Relaxed surfaces of Pb3O6Cs (Cmcm)

Miller indices refer to the conventional cell with roughly a = 10.4 Å, b = 6.0 Å, c = 13.4 Å. A slab's termination, or an adsorbate's site, needn't be the most stable one. Unless it was free, the lattice is the bulk crystal's, which may come from another functional.

A (001) slab (4 Cs, 24 O and 12 Pb atoms), relaxed in RPBE with the first 21 atoms held:
40
Lattice="6.0517 0 0 -0.0021 10.4831 0 0 0 31.6766" pbc="T T F"
Cs 2.075 7.046 7.392
O 1.008 1.736 9.61
O 4.013 3.553 9.634
O 1.029 5.323 9.658
O 3.997 6.998 9.713
O 1.03 8.665 9.678
O 4.018 10.417 9.668
Pb 6.049 0.003 10.699
Pb 3.024 1.746 10.653
Pb 6.049 3.492 10.659
Pb 3.022 5.236 10.836
Pb 6.039 6.984 10.857
Pb 3.031 8.747 10.875
O 5.016 1.769 11.784
O 2.008 3.476 11.828
O 1.985 0.009 11.855
O 5.049 5.206 11.891
O 5.078 8.748 11.918
O 2.014 6.997 11.964
Cs 4.033 3.438 14.526
Cs 1.006 8.68 14.65
O 4.908 1.729 17.107
O 1.928 3.443 17.136
O 4.884 5.144 17.156
O 5.014 8.669 17.246
O 1.838 0.008 17.298
O 1.827 6.89 17.387
Pb 5.922 3.449 18.176
Pb 2.88 1.701 18.252
Pb 5.891 10.413 18.312
Pb 2.882 5.169 18.35
Pb 5.897 6.937 18.42
Pb 2.87 8.673 18.813
O 0.845 1.784 19.376
O 3.902 3.402 19.36
O 0.854 5.054 19.396
O 4.048 0.326 19.541
O 4.021 6.62 19.546
O 0.583 8.72 19.606
Cs 5.098 2.064 21.726
